Relaxed structures from a DFT study of these cases:
- HfCl4 adsorbed on a full inhibitor layer of trimethoxy(propyl)silane (bound by Si(nPr)(OMe)3 + H* → SiC5H13O2* + CH4O; 1.8 per nm²) on TiN(111), with a full layer of O in the places of the next N, and H on one O in three
- the reaction O-H* + HfCl4 → O-HfCl3* + HCl at a full inhibitor layer of trimethoxy(propyl)silane (bound by Si(nPr)(OMe)3 + H* → SiC5H13O2* + CH4O; 1.8 per nm²) on TiN(111), with a full layer of O in the places of the next N, and H on one O in three
- the reaction O-[C5H13O2Si]* + HfCl4 → O-HfCl3* + [C5H13O2Si]Cl at a full inhibitor layer of trimethoxy(propyl)silane (bound by Si(nPr)(OMe)3 + H* → SiC5H13O2* + CH4O; 1.8 per nm²) on TiN(111), with a full layer of O in the places of the next N, and H on one O in three
- HfCl4 adsorbed on a full inhibitor layer of trimethoxy(propyl)silane (bound by Si(nPr)(OMe)3 + H* → SiC5H13O2* + CH4O; 1.8 per nm²), less one molecule per cell, on TiN(111), with a full layer of O in the places of the next N, and H on one O in three
- the reaction O-H* + HfCl4 → O-HfCl3* + HCl at a full inhibitor layer of trimethoxy(propyl)silane (bound by Si(nPr)(OMe)3 + H* → SiC5H13O2* + CH4O; 1.8 per nm²), less one molecule per cell, on TiN(111), with a full layer of O in the places of the next N, and H on one O in three

They can include metastable forms and reference structures, such as a clean host or a free molecule. Learned potentials proposed many of the starting structures, and made any amorphous part.

A slab (C15Cl4H43HfN63O48Si3Ti84), relaxed in r2SCAN+rVV10 with the first 84 atoms held:
261
Lattice="13.6884 0 0 -6.8442 11.8545 0 0 0 30" pbc="T T F"
O 4.563 0 6
O 1.629 0.565 6
O 12.385 1.129 6
O 9.452 1.694 6
O 6.518 2.258 6
O 3.585 2.823 6
O 0.652 3.387 6
O -2.281 3.952 6
O 8.474 4.516 6
O 5.541 5.081 6
O 2.607 5.645 6
O -0.326 6.21 6
O -3.259 6.774 6
O 7.496 7.339 6
O 4.563 7.903 6
O 1.63 8.467 6
O -1.304 9.032 6
O -4.237 9.597 6
O 6.518 10.161 6
O 3.585 10.726 6
O 0.652 11.29 6
Ti 9.126 0 6.95
Ti 6.192 0.565 6.95
Ti 3.259 1.129 6.95
Ti 0.326 1.694 6.95
Ti 11.081 2.258 6.95
Ti 8.148 2.823 6.95
Ti 5.215 3.387 6.95
Ti 2.281 3.952 6.95
Ti -0.652 4.516 6.95
Ti 10.103 5.081 6.95
Ti 7.17 5.645 6.95
Ti 4.237 6.21 6.95
Ti 1.304 6.774 6.95
Ti -1.63 7.339 6.95
Ti -4.563 7.903 6.95
Ti 6.192 8.467 6.95
Ti 3.259 9.032 6.95
Ti 0.326 9.597 6.95
Ti -2.607 10.161 6.95
Ti -5.541 10.726 6.95
Ti 5.215 11.29 6.95
N 0 0 8.169
N 10.755 0.565 8.169
N 7.822 1.129 8.169
N 4.889 1.694 8.169
N 1.956 2.258 8.169
N -0.978 2.823 8.169
N 9.777 3.387 8.169
N 6.844 3.952 8.169
N 3.911 4.516 8.169
N 0.978 5.081 8.169
N -1.956 5.645 8.169
N 8.8 6.21 8.169
N 5.866 6.774 8.169
N 2.933 7.339 8.169
N 0 7.903 8.169
N -2.933 8.467 8.169
N 7.822 9.032 8.169
N 4.889 9.597 8.169
N 1.956 10.161 8.169
N -0.978 10.726 8.169
N -3.911 11.29 8.169
Ti 4.563 0 9.389
Ti 1.629 0.565 9.389
Ti 12.385 1.129 9.389
Ti 9.452 1.694 9.389
Ti 6.518 2.258 9.389
Ti 3.585 2.823 9.389
Ti 0.652 3.387 9.389
Ti -2.281 3.952 9.389
Ti 8.474 4.516 9.389
Ti 5.541 5.081 9.389
Ti 2.607 5.645 9.389
Ti -0.326 6.21 9.389
Ti -3.259 6.774 9.389
Ti 7.496 7.339 9.389
Ti 4.563 7.903 9.389
Ti 1.63 8.467 9.389
Ti -1.304 9.032 9.389
Ti -4.237 9.597 9.389
Ti 6.518 10.161 9.389
Ti 3.585 10.726 9.389
Ti 0.652 11.29 9.389
N 6.2 0.566 10.609
N 3.266 1.124 10.614
N 0.321 1.697 10.613
N 11.083 2.254 10.613
N 8.148 2.822 10.615
N 5.215 3.392 10.611
N 2.284 3.946 10.612
N -0.648 4.518 10.609
N 10.108 5.079 10.616
N 7.174 5.649 10.612
N 4.241 6.208 10.615
N 1.309 6.777 10.617
N -1.627 7.338 10.613
N 9.123 7.896 10.612
N 6.194 8.469 10.611
N 3.269 9.03 10.615
N 0.327 9.596 10.607
N -2.605 10.157 10.607
N -5.54 10.728 10.618
N 5.214 11.29 10.614
N 2.283 11.848 10.61
Ti 0.002 0 11.834
Ti 10.744 0.573 11.84
Ti 7.843 1.122 11.835
Ti 4.906 1.691 11.829
Ti 1.955 2.239 11.823
Ti -0.987 2.836 11.844
Ti 9.779 3.386 11.832
Ti 6.857 3.955 11.835
Ti 0.993 5.082 11.825
Ti -1.946 5.64 11.847
Ti 5.877 6.786 11.85
Ti 2.942 7.339 11.833
Ti 0.006 7.905 11.832
Ti -2.939 8.469 11.84
Ti 7.835 9.024 11.823
Ti 1.955 10.142 11.836
Ti -0.971 10.731 11.832
Ti -3.904 11.279 11.848
Ti 3.905 4.521 11.859
Ti 8.804 6.201 11.858
Ti 4.905 9.592 11.86
N 4.553 0.002 13.059
N 1.63 0.575 13.065
N 12.398 1.116 13.068
N 9.457 1.698 13.074
N 6.513 2.256 13.058
N 3.59 2.829 13.061
N 0.658 3.384 13.069
N -2.271 3.941 13.065
N 8.477 4.527 13.069
N 5.538 5.068 13.059
N 2.615 5.64 13.064
N -0.33 6.2 13.062
N -3.263 6.769 13.055
N 7.495 7.346 13.082
N 4.552 7.895 13.077
N 1.638 8.461 13.069
N -1.284 9.012 13.057
N -4.234 9.607 13.057
N 6.514 10.153 13.067
N 3.603 10.723 13.058
N 0.659 11.307 13.059
Ti 11.122 2.213 14.244
Ti 8.116 2.853 14.182
Ti 10.166 5.071 14.207
Ti 1.301 6.72 14.182
Ti -4.526 7.944 14.202
Ti 0.345 9.662 14.238
Ti -2.547 10.119 14.223
Ti -5.58 10.756 14.187
Ti 2.327 11.808 14.241
Ti 6.125 0.533 14.257
Ti 3.281 1.205 14.252
Ti 0.332 1.692 14.32
Ti 5.214 3.396 14.326
Ti 2.266 3.954 14.296
Ti -0.648 4.511 14.308
Ti 7.099 5.622 14.253
Ti 4.275 6.182 14.259
Ti -1.708 7.319 14.272
Ti 6.139 8.437 14.266
Ti 3.269 9.081 14.264
Ti 5.212 11.294 14.33
O -0.968 10.716 15.247
O 10.757 0.559 15.274
O 4.908 1.698 15.262
O 1.959 2.249 15.271
O -0.968 2.822 15.258
O 6.855 3.937 15.262
O 3.912 4.501 15.251
O 0.981 5.083 15.27
O -1.944 5.644 15.283
O 8.812 6.211 15.334
O 5.88 6.771 15.289
O -0.013 7.914 15.328
O -2.935 8.48 15.26
O 4.899 9.6 15.26
O 1.95 10.145 15.256
O -3.881 11.287 15.332
O -6.835 11.85 15.273
O 7.822 1.12 15.351
O 9.755 3.377 15.506
O 2.895 7.325 15.522
O 7.855 9.054 15.5
H 8.008 1.289 16.302
H 8.842 6.208 16.309
H 0.259 7.809 16.277
H -3.998 11.065 16.285
Si 9.671 3.442 17.161
Si 2.771 7.298 17.196
Si 8.011 9.085 17.164
H -1.733 4.168 17.283
H 2.416 4.276 17.318
H 4.594 5.738 17.31
H 1.777 0.641 17.45
H 3.373 10.66 17.384
H 12.127 1.621 17.459
H -2.901 6.966 17.501
O 1.143 7.308 17.529
H 5.742 9.797 17.501
O 8.835 2.074 17.581
H 4.623 3.222 17.584
H 0.365 5.38 17.61
H 7.007 5.709 17.603
O 8.921 7.808 17.604
O -4.832 10.442 17.596
H 6.904 3.951 17.737
O 8.833 4.755 17.66
H 5.883 8.09 17.653
O 3.371 8.65 17.841
H -2.906 8.68 17.944
H 1.791 10.01 17.852
H 0.415 2.939 18.028
C 11.331 3.575 17.961
C 3.721 5.894 17.955
C 6.361 9.024 17.966
C 2.865 9.957 18.048
H -6.521 11.632 17.954
C 7.463 4.828 18.06
C -3.43 7.729 18.076
C -5.436 11.664 18.054
Cl -1.688 11.843 18.096
C 3.02 4.547 18.187
C 0.335 6.315 18.168
H -0.689 6.69 18.183
C 12.065 2.28 18.329
C 4.003 3.418 18.463
H 3.474 2.492 18.702
C -0.223 2.591 18.845
C 8.508 1.766 18.936
H 11.201 4.19 18.861
H 4.115 6.275 18.906
H 2.331 4.635 19.03
H 8.641 0.693 19.088
H 11.498 1.736 19.093
H 7.469 2.034 19.138
H 7.418 4.931 19.147
H -3.439 7.448 19.132
H 3.057 10.231 19.09
H -5.159 11.814 19.098
H 0.667 6.158 19.195
H 0.25 1.719 19.3
H 4.661 3.66 19.305
C 6.323 9.144 19.495
H 9.156 2.301 19.636
H -0.257 3.377 19.606
H 5.282 9.298 19.795
H 6.869 10.036 19.823
H 6.303 7.03 19.946
H 7.915 7.735 19.969
Cl -0.179 9.087 20.134
C 6.87 7.922 20.222
Hf -1.58 10.914 20.184
Cl -3.661 10.263 20.942
H 6.8 8.044 21.305
Cl 6.15 0.63 21.624

A slab (C15Cl4H43HfN63O48Si3Ti84), relaxed in r2SCAN+rVV10 with the first 84 atoms held:
261
Lattice="13.6884 0 0 -6.8442 11.8545 0 0 0 30" pbc="T T F"
O 4.563 0 6
O 1.629 0.565 6
O 12.385 1.129 6
O 9.452 1.694 6
O 6.518 2.258 6
O 3.585 2.823 6
O 0.652 3.387 6
O -2.281 3.952 6
O 8.474 4.516 6
O 5.541 5.081 6
O 2.607 5.645 6
O -0.326 6.21 6
O -3.259 6.774 6
O 7.496 7.339 6
O 4.563 7.903 6
O 1.63 8.467 6
O -1.304 9.032 6
O -4.237 9.597 6
O 6.518 10.161 6
O 3.585 10.726 6
O 0.652 11.29 6
Ti 9.126 0 6.95
Ti 6.192 0.565 6.95
Ti 3.259 1.129 6.95
Ti 0.326 1.694 6.95
Ti 11.081 2.258 6.95
Ti 8.148 2.823 6.95
Ti 5.215 3.387 6.95
Ti 2.281 3.952 6.95
Ti -0.652 4.516 6.95
Ti 10.103 5.081 6.95
Ti 7.17 5.645 6.95
Ti 4.237 6.21 6.95
Ti 1.304 6.774 6.95
Ti -1.63 7.339 6.95
Ti -4.563 7.903 6.95
Ti 6.192 8.467 6.95
Ti 3.259 9.032 6.95
Ti 0.326 9.597 6.95
Ti -2.607 10.161 6.95
Ti -5.541 10.726 6.95
Ti 5.215 11.29 6.95
N 0 0 8.169
N 10.755 0.565 8.169
N 7.822 1.129 8.169
N 4.889 1.694 8.169
N 1.956 2.258 8.169
N -0.978 2.823 8.169
N 9.777 3.387 8.169
N 6.844 3.952 8.169
N 3.911 4.516 8.169
N 0.978 5.081 8.169
N -1.956 5.645 8.169
N 8.8 6.21 8.169
N 5.866 6.774 8.169
N 2.933 7.339 8.169
N 0 7.903 8.169
N -2.933 8.467 8.169
N 7.822 9.032 8.169
N 4.889 9.597 8.169
N 1.956 10.161 8.169
N -0.978 10.726 8.169
N -3.911 11.29 8.169
Ti 4.563 0 9.389
Ti 1.629 0.565 9.389
Ti 12.385 1.129 9.389
Ti 9.452 1.694 9.389
Ti 6.518 2.258 9.389
Ti 3.585 2.823 9.389
Ti 0.652 3.387 9.389
Ti -2.281 3.952 9.389
Ti 8.474 4.516 9.389
Ti 5.541 5.081 9.389
Ti 2.607 5.645 9.389
Ti -0.326 6.21 9.389
Ti -3.259 6.774 9.389
Ti 7.496 7.339 9.389
Ti 4.563 7.903 9.389
Ti 1.63 8.467 9.389
Ti -1.304 9.032 9.389
Ti -4.237 9.597 9.389
Ti 6.518 10.161 9.389
Ti 3.585 10.726 9.389
Ti 0.652 11.29 9.389
N 6.2 0.565 10.61
N 3.266 1.124 10.615
N 0.321 1.697 10.614
N 11.082 2.254 10.614
N 8.147 2.822 10.616
N 5.216 3.392 10.613
N 2.285 3.946 10.614
N -0.648 4.518 10.61
N 10.108 5.078 10.616
N 7.173 5.649 10.613
N 4.241 6.208 10.615
N 1.309 6.777 10.618
N -1.627 7.338 10.613
N 9.123 7.896 10.613
N 6.194 8.469 10.613
N 3.268 9.03 10.615
N 0.327 9.596 10.608
N -2.605 10.157 10.608
N -5.54 10.728 10.618
N 5.215 11.29 10.614
N 2.282 11.848 10.611
Ti 0.002 0 11.836
Ti 10.743 0.573 11.842
Ti 7.842 1.123 11.837
Ti 4.906 1.69 11.83
Ti 1.956 2.239 11.823
Ti -0.988 2.836 11.843
Ti 9.778 3.385 11.833
Ti 6.857 3.955 11.837
Ti 0.994 5.082 11.825
Ti -1.948 5.639 11.846
Ti 2.941 7.339 11.833
Ti 0.007 7.906 11.833
Ti -2.939 8.469 11.84
Ti 7.834 9.025 11.824
Ti 1.954 10.141 11.837
Ti -0.972 10.731 11.834
Ti -3.904 11.279 11.85
Ti 3.905 4.522 11.861
Ti 8.804 6.201 11.859
Ti 5.877 6.786 11.85
Ti 4.905 9.592 11.86
N 4.552 0.001 13.061
N 1.629 0.575 13.067
N 12.398 1.115 13.068
N 9.457 1.699 13.075
N 6.513 2.255 13.06
N 3.59 2.83 13.062
N 0.657 3.385 13.07
N -2.271 3.941 13.065
N 8.476 4.527 13.071
N 5.538 5.068 13.06
N 2.615 5.64 13.065
N -0.329 6.198 13.062
N -3.264 6.767 13.054
N 7.495 7.346 13.081
N 4.552 7.896 13.077
N 1.636 8.461 13.07
N -1.283 9.012 13.058
N -4.233 9.608 13.057
N 6.514 10.153 13.069
N 3.603 10.725 13.057
N 0.658 11.306 13.061
Ti 11.121 2.214 14.243
Ti 8.117 2.852 14.185
Ti 10.163 5.069 14.208
Ti 1.299 6.721 14.181
Ti -4.526 7.943 14.198
Ti 0.345 9.659 14.244
Ti -2.546 10.118 14.225
Ti -5.579 10.755 14.189
Ti 2.327 11.809 14.242
Ti 6.124 0.532 14.259
Ti 3.281 1.205 14.253
Ti 0.333 1.691 14.32
Ti 5.215 3.395 14.325
Ti 2.267 3.955 14.301
Ti -0.646 4.511 14.315
Ti 7.098 5.623 14.257
Ti 4.278 6.181 14.258
Ti -1.71 7.318 14.27
Ti 6.139 8.439 14.265
Ti 3.268 9.085 14.258
Ti 5.212 11.294 14.332
O 10.757 0.558 15.276
O 4.907 1.699 15.264
O 1.959 2.249 15.271
O -0.969 2.823 15.257
O 6.854 3.939 15.262
O 3.909 4.503 15.253
O 0.978 5.081 15.263
O -1.945 5.644 15.28
O 8.811 6.212 15.335
O 5.88 6.772 15.29
O -0.018 7.903 15.328
O -2.935 8.479 15.258
O 4.898 9.601 15.263
O 1.951 10.147 15.258
O -0.968 10.716 15.252
O -3.882 11.287 15.335
O -6.835 11.851 15.275
O 7.823 1.121 15.355
O 9.755 3.376 15.509
O 2.901 7.349 15.527
O 7.858 9.049 15.502
H 8.01 1.278 16.307
H 8.847 6.257 16.309
H 0.238 7.739 16.275
H -3.997 11.069 16.288
Si 9.677 3.441 17.164
Si 2.819 7.347 17.193
Si 8.031 9.065 17.164
H -1.742 4.223 17.302
H 2.244 4.466 17.319
H 4.57 5.682 17.302
H 3.426 10.663 17.331
H 12.177 1.672 17.428
H 1.757 0.627 17.475
H -2.831 7.002 17.504
O 1.181 7.297 17.483
H 5.748 9.726 17.508
O 8.863 2.059 17.592
H 4.342 3.184 17.557
H 6.982 5.665 17.612
O 8.965 7.795 17.579
O -4.83 10.431 17.603
H 6.893 3.906 17.725
O 8.817 4.732 17.676
H 5.933 8.021 17.663
O 3.402 8.678 17.903
H 1.844 10.065 17.859
H 0.416 3.075 17.997
C 11.336 3.598 17.964
C 3.724 5.921 17.955
H -2.896 8.709 17.984
C 6.387 8.97 17.973
C 2.921 10.004 18.04
H -6.533 11.601 17.97
Cl 5.218 0.044 18.092
C 7.443 4.785 18.064
C -3.392 7.741 18.079
C -5.448 11.641 18.071
C 2.885 4.654 18.183
C 12.106 2.318 18.307
C 3.747 3.426 18.441
H 3.13 2.553 18.672
C -0.186 2.662 18.81
C 0.603 7.137 18.774
H 11.187 4.191 18.876
H 0.179 6.134 18.859
H 4.156 6.266 18.902
H -0.19 7.877 18.896
C 8.583 1.766 18.959
H 2.212 4.813 19.032
H 8.717 0.695 19.118
H 11.562 1.749 19.07
H -3.421 7.44 19.13
H 3.137 10.33 19.061
H -5.176 11.784 19.118
H 0.333 1.792 19.214
H 7.553 2.046 19.196
H 7.387 4.874 19.151
H 4.427 3.591 19.283
C 6.344 9.092 19.502
H 9.255 2.307 19.631
H -0.234 3.411 19.607
H 1.343 7.289 19.565
H 5.296 9.188 19.802
H 6.84 10.014 19.825
H 6.444 6.981 19.962
H 8.013 7.776 19.985
C 6.958 7.905 20.235
Hf -1.614 11.461 20.335
Cl 0.301 10.272 20.842
Cl -3.467 10.218 20.923
H 6.879 8.027 21.317
Cl 5.267 1.583 21.52

A slab (C15H43N63O48Si3Ti84), relaxed in r2SCAN+rVV10 with the first 84 atoms held:
256
Lattice="13.6884 0 0 -6.8442 11.8545 0 0 0 30" pbc="T T F"
O 4.563 0 6
O 1.629 0.565 6
O 12.385 1.129 6
O 9.452 1.694 6
O 6.518 2.258 6
O 3.585 2.823 6
O 0.652 3.387 6
O -2.281 3.952 6
O 8.474 4.516 6
O 5.541 5.081 6
O 2.607 5.645 6
O -0.326 6.21 6
O -3.259 6.774 6
O 7.496 7.339 6
O 4.563 7.903 6
O 1.63 8.467 6
O -1.304 9.032 6
O -4.237 9.597 6
O 6.518 10.161 6
O 3.585 10.726 6
O 0.652 11.29 6
Ti 9.126 0 6.95
Ti 6.192 0.565 6.95
Ti 3.259 1.129 6.95
Ti 0.326 1.694 6.95
Ti 11.081 2.258 6.95
Ti 8.148 2.823 6.95
Ti 5.215 3.387 6.95
Ti 2.281 3.952 6.95
Ti -0.652 4.516 6.95
Ti 10.103 5.081 6.95
Ti 7.17 5.645 6.95
Ti 4.237 6.21 6.95
Ti 1.304 6.774 6.95
Ti -1.63 7.339 6.95
Ti -4.563 7.903 6.95
Ti 6.192 8.467 6.95
Ti 3.259 9.032 6.95
Ti 0.326 9.597 6.95
Ti -2.607 10.161 6.95
Ti -5.541 10.726 6.95
Ti 5.215 11.29 6.95
N 0 0 8.169
N 10.755 0.565 8.169
N 7.822 1.129 8.169
N 4.889 1.694 8.169
N 1.956 2.258 8.169
N -0.978 2.823 8.169
N 9.777 3.387 8.169
N 6.844 3.952 8.169
N 3.911 4.516 8.169
N 0.978 5.081 8.169
N -1.956 5.645 8.169
N 8.8 6.21 8.169
N 5.866 6.774 8.169
N 2.933 7.339 8.169
N 0 7.903 8.169
N -2.933 8.467 8.169
N 7.822 9.032 8.169
N 4.889 9.597 8.169
N 1.956 10.161 8.169
N -0.978 10.726 8.169
N -3.911 11.29 8.169
Ti 4.563 0 9.389
Ti 1.629 0.565 9.389
Ti 12.385 1.129 9.389
Ti 9.452 1.694 9.389
Ti 6.518 2.258 9.389
Ti 3.585 2.823 9.389
Ti 0.652 3.387 9.389
Ti -2.281 3.952 9.389
Ti 8.474 4.516 9.389
Ti 5.541 5.081 9.389
Ti 2.607 5.645 9.389
Ti -0.326 6.21 9.389
Ti -3.259 6.774 9.389
Ti 7.496 7.339 9.389
Ti 4.563 7.903 9.389
Ti 1.63 8.467 9.389
Ti -1.304 9.032 9.389
Ti -4.237 9.597 9.389
Ti 6.518 10.161 9.389
Ti 3.585 10.726 9.389
Ti 0.652 11.29 9.389
N 6.2 0.565 10.611
N 3.266 1.124 10.616
N 0.321 1.697 10.614
N 11.082 2.254 10.614
N 8.147 2.822 10.616
N 5.216 3.391 10.613
N 2.285 3.945 10.614
N -0.648 4.518 10.609
N 10.108 5.078 10.616
N 7.173 5.649 10.612
N 4.241 6.208 10.615
N 1.309 6.778 10.618
N -1.627 7.338 10.613
N 9.124 7.896 10.613
N 6.194 8.469 10.612
N 3.268 9.031 10.615
N 0.327 9.597 10.609
N -2.605 10.158 10.608
N -5.54 10.729 10.618
N 5.215 11.29 10.614
N 2.282 11.848 10.611
Ti 0.001 0 11.836
Ti 10.744 0.572 11.843
Ti 7.842 1.123 11.837
Ti 4.907 1.69 11.831
Ti 1.956 2.238 11.823
Ti -0.988 2.836 11.842
Ti 9.778 3.386 11.833
Ti 6.856 3.956 11.838
Ti 0.993 5.081 11.825
Ti -1.947 5.64 11.847
Ti 5.876 6.786 11.849
Ti 2.941 7.339 11.834
Ti 0.007 7.906 11.833
Ti -2.938 8.47 11.84
Ti 7.835 9.026 11.823
Ti 1.955 10.141 11.839
Ti -0.971 10.731 11.836
Ti 3.905 4.521 11.861
Ti 8.804 6.2 11.857
Ti 4.906 9.592 11.861
Ti -3.904 11.279 11.851
N 4.552 0.001 13.064
N 1.63 0.575 13.066
N 12.398 1.115 13.069
N 9.457 1.699 13.075
N 6.513 2.254 13.062
N 3.59 2.829 13.063
N 0.657 3.385 13.069
N -2.271 3.941 13.065
N 8.477 4.528 13.071
N 5.538 5.067 13.059
N 2.615 5.639 13.065
N -0.329 6.199 13.062
N -3.263 6.766 13.051
N 7.493 7.346 13.079
N 4.552 7.896 13.077
N 1.636 8.462 13.071
N -1.284 9.012 13.06
N -4.233 9.609 13.056
N 6.514 10.153 13.069
N 3.605 10.725 13.058
N 0.657 11.306 13.063
Ti 11.121 2.214 14.242
Ti 8.116 2.853 14.184
Ti 10.163 5.069 14.21
Ti 1.297 6.721 14.179
Ti -4.523 7.94 14.188
Ti 0.344 9.66 14.245
Ti -2.547 10.117 14.228
Ti -5.579 10.757 14.188
Ti 2.327 11.809 14.24
Ti 6.122 0.531 14.266
Ti 3.279 1.206 14.256
Ti 0.333 1.692 14.317
Ti 5.214 3.394 14.327
Ti 2.267 3.956 14.302
Ti -0.647 4.512 14.315
Ti 7.099 5.622 14.255
Ti 4.28 6.18 14.256
Ti -1.711 7.318 14.271
Ti 6.136 8.438 14.266
Ti 3.269 9.087 14.258
Ti 5.21 11.292 14.337
O 10.757 0.559 15.276
O 4.907 1.699 15.267
O 1.957 2.252 15.269
O -0.969 2.822 15.256
O 6.854 3.939 15.262
O 3.909 4.503 15.254
O 0.979 5.082 15.262
O -1.945 5.643 15.28
O 8.811 6.21 15.33
O 5.881 6.772 15.292
O -0.017 7.9 15.331
O -2.938 8.476 15.261
O 4.903 9.599 15.27
O 1.952 10.147 15.258
O -0.97 10.717 15.259
O -3.887 11.288 15.336
O -6.834 11.852 15.276
O 7.826 1.122 15.351
O 9.755 3.379 15.508
O 2.897 7.346 15.52
O 7.858 9.043 15.501
H 8.034 1.285 16.299
H 8.846 6.342 16.299
H 0.228 7.744 16.279
H -3.992 11.059 16.287
Si 9.687 3.433 17.165
Si 2.824 7.363 17.183
Si 8.052 9.029 17.152
H -1.721 4.198 17.285
H 2.274 4.476 17.323
H 4.579 5.704 17.292
H 0.888 0.187 17.444
H 12.146 1.631 17.439
H 3.437 10.704 17.352
H 6.981 5.593 17.461
H -2.844 6.946 17.521
O 1.191 7.317 17.503
O 8.937 7.714 17.544
O 8.872 2.046 17.571
H 4.381 3.218 17.619
H 5.803 8.239 17.632
O -4.747 10.348 17.614
O 8.83 4.708 17.716
H 6.916 3.871 17.84
H 1.844 10.081 17.809
H 0.425 3.009 17.938
O 3.411 8.706 17.865
H 5.944 9.934 17.946
C 11.352 3.586 17.953
C 7.447 4.801 18.049
C 3.739 5.947 17.951
C 2.913 10.023 18.026
C -3.447 7.631 18.119
H -2.966 8.609 18.132
C 6.469 8.981 18.076
C 2.901 4.683 18.193
C -5.329 11.536 18.18
C 12.106 2.298 18.305
H 2.336 0.337 18.469
C 3.764 3.464 18.487
H 3.147 2.592 18.713
C -0.168 2.622 18.771
C 0.669 7.287 18.827
C 8.574 1.723 18.928
H 11.213 4.186 18.862
H 4.181 6.296 18.892
H -0.084 8.071 18.928
H 7.525 1.431 18.997
H 2.213 4.856 19.028
H 0.208 6.314 19.011
H 11.567 1.758 19.092
H 7.364 5.048 19.11
H -3.539 7.243 19.136
H 3.095 10.32 19.062
H -5.92 11.287 19.063
H 0.343 1.746 19.176
H 9.205 0.892 19.251
H 4.425 3.643 19.341
H 8.743 2.577 19.59
H -0.183 3.384 19.556
H 1.455 7.46 19.569
C 6.704 8.67 19.564
H 6.977 7.614 19.659
H 7.568 9.227 19.946
H 4.614 8.438 20.079
C 5.493 8.977 20.436
H 5.257 10.044 20.401
H 5.672 8.707 21.479
